Relaxed surfaces of Nb3Rh7 (Cmmm)

Miller indices refer to the conventional cell with roughly a = 3.9 Å, b = 19.5 Å, c = 3.9 Å. A slab's termination, or an adsorbate's site, needn't be the most stable one. Unless it was free, the lattice is the bulk crystal's, which may come from another functional.

A (151) slab (15 Nb and 35 Rh atoms), relaxed in r2SCAN:
50
Lattice="5.4605 0 0 -1.4231 12.0156 0 0 0 23.9649" pbc="T T F"
Rh 1.44 0.844 7.479
Rh 4.154 0.85 7.481
Nb 0.04 3.096 7.528
Rh 2.798 3.252 7.506
Rh -0.04 8.059 7.538
Rh 2.717 8.078 7.538
Rh 4.097 10.43 7.521
Rh 1.22 5.548 7.623
Nb 3.98 5.791 7.649
Nb 1.338 10.459 7.632
Nb 2.793 1.554 9.502
Nb 4.094 8.902 9.585
Rh 0.047 1.711 9.721
Rh 1.369 8.915 9.741
Rh -0.018 11.316 9.741
Rh 2.734 11.307 9.745
Rh 4.136 4.119 9.752
Rh -0.005 6.52 9.764
Rh 2.737 6.52 9.769
Nb 1.405 4.251 9.873
Nb 0.069 0.019 11.94
Rh 2.797 0.162 11.946
Rh 0.001 9.75 11.946
Rh 1.38 2.549 12.019
Nb 4.107 2.692 12.025
Rh 0.018 4.983 12.005
Rh 2.753 4.976 12.019
Nb 1.377 7.363 11.982
Rh 4.107 7.363 11.982
Rh 2.735 9.743 11.96
Nb 1.349 10.475 14.092
Rh 4.129 0.999 14.244
Rh 0.02 3.42 14.22
Rh 2.771 3.41 14.224
Rh 1.385 5.811 14.224
Rh 0.017 8.206 14.195
Rh 2.758 8.206 14.201
Rh 4.078 10.607 14.213
Nb 4.12 5.824 14.38
Nb 1.383 1.157 14.463
Nb 1.415 4.267 16.333
Nb 4.234 8.935 16.316
Rh 1.534 9.178 16.342
Rh 4.117 4.296 16.444
Rh 0.036 6.648 16.427
Rh 2.793 6.667 16.427
Nb 2.714 11.63 16.437
Rh 0.023 1.861 16.484
Rh 2.736 1.867 16.486
Rh -0.045 11.474 16.459

A (131) slab (15 Nb and 35 Rh atoms), relaxed in r2SCAN:
50
Lattice="5.4605 0 0 1.3303 10.7032 0 0 0 27.0205" pbc="T T F"
Nb 5.243 3.51 7.677
Rh 2.455 3.713 7.673
Rh 1.361 1.314 8.024
Rh 4.061 1.354 7.986
Rh 1.346 9.684 8.514
Nb 4.035 9.737 8.614
Rh 2.767 7.402 8.979
Rh 5.495 7.396 9
Rh 4.177 5.038 9.44
Nb 1.424 5.203 9.507
Nb 2.717 2.436 9.876
Rh 5.44 2.62 10.037
Rh 1.369 0.273 10.527
Rh 4.121 0.254 10.514
Nb 1.382 8.583 10.854
Rh 4.11 8.625 10.995
Rh 2.769 6.296 11.513
Rh 5.493 6.3 11.515
Rh 1.41 3.949 11.971
Nb 4.137 4.096 12.031
Nb 5.46 1.392 12.52
Rh 2.737 1.552 12.517
Rh 2.748 9.899 13.014
Rh 5.472 9.884 13.011
Rh 1.4 7.569 13.51
Nb 4.13 7.569 13.51
Rh 5.512 5.24 14.006
Rh 2.789 5.255 14.01
Rh 4.193 2.884 14.504
Nb 1.47 3.044 14.5
Nb 2.793 0.34 14.99
Rh 5.52 0.486 15.05
Rh 2.767 8.839 15.506
Rh 5.491 8.843 15.508
Rh 4.15 6.514 16.025
Nb 1.418 6.556 16.166
Rh 2.809 4.182 16.506
Rh 5.561 4.162 16.493
Rh 1.49 1.816 16.984
Nb 4.213 1.999 17.144
Nb 1.376 9.936 17.513
Rh 4.083 10.101 17.581
Rh 2.766 7.743 18.02
Rh 5.494 7.737 18.041
Nb 4.226 5.401 18.406
Rh 1.453 5.454 18.507
Rh 2.869 3.082 19.035
Rh 5.569 3.121 18.997
Rh 4.475 0.722 19.348
Nb 1.687 0.926 19.343

A (010) slab (6 Nb and 14 Rh atoms), relaxed in r2SCAN:
20
Lattice="3.8447 0 0 0 3.8775 0 0 0 32.5519" pbc="T T F"
Rh 1.922 0 7.463
Nb 0 1.939 7.575
Rh 0 0 9.377
Rh 1.922 1.939 9.369
Rh 1.922 0 11.341
Nb 0 1.939 11.336
Rh 0 0 13.298
Rh 1.922 1.939 13.288
Nb 0 1.939 15.119
Rh 1.922 0 15.272
Rh 1.922 1.939 17.28
Nb 0 0 17.433
Rh 1.922 0 19.264
Rh 0 1.939 19.254
Nb 0 0 21.216
Rh 1.922 1.939 21.211
Rh 1.922 0 23.182
Rh 0 1.939 23.175
Nb 0 0 24.977
Rh 1.922 1.939 25.089

A (111) slab (12 Nb and 28 Rh atoms), relaxed in r2SCAN:
40
Lattice="5.4605 0 0 -1.3767 9.9826 0 0 0 25.0628" pbc="T T F"
Rh 1.497 1.627 7.483
Rh 4.206 1.675 7.489
Rh 3.866 5.509 8.103
Nb 1.201 5.734 8.172
Rh -1.318 9.564 8.566
Nb 1.433 9.718 8.573
Nb 2.844 3.271 8.897
Rh 0.139 3.534 9.003
Rh 0.004 7.466 9.463
Rh 2.715 7.466 9.477
Rh 1.428 1.362 10.126
Rh 4.175 1.365 10.139
Rh 1.382 5.35 10.65
Nb 4.106 5.5 10.65
Nb 4.117 9.192 11.139
Rh 1.402 9.21 11.169
Nb 0.076 3.041 11.661
Rh 2.791 3.178 11.687
Rh 0.049 7.106 12.282
Rh 2.754 7.097 12.275
Rh 1.42 1.01 12.781
Rh 4.176 1.019 12.788
Rh 4.139 4.938 13.376
Nb 1.393 5.075 13.402
Nb 1.436 8.907 13.924
Rh 4.152 8.889 13.894
Nb 2.824 2.615 14.413
Rh 0.088 2.766 14.413
Rh 0.041 6.753 14.936
Rh 2.755 6.751 14.924
Rh 1.466 0.65 15.6
Rh 4.215 0.65 15.586
Rh 1.33 4.581 16.06
Nb 4.086 4.845 16.166
Nb 4.12 8.38 16.489
Rh 1.41 8.535 16.497
Nb 0.268 2.382 16.891
Rh 3.064 2.607 16.959
Rh 2.724 6.441 17.574
Rh -0.027 6.489 17.58
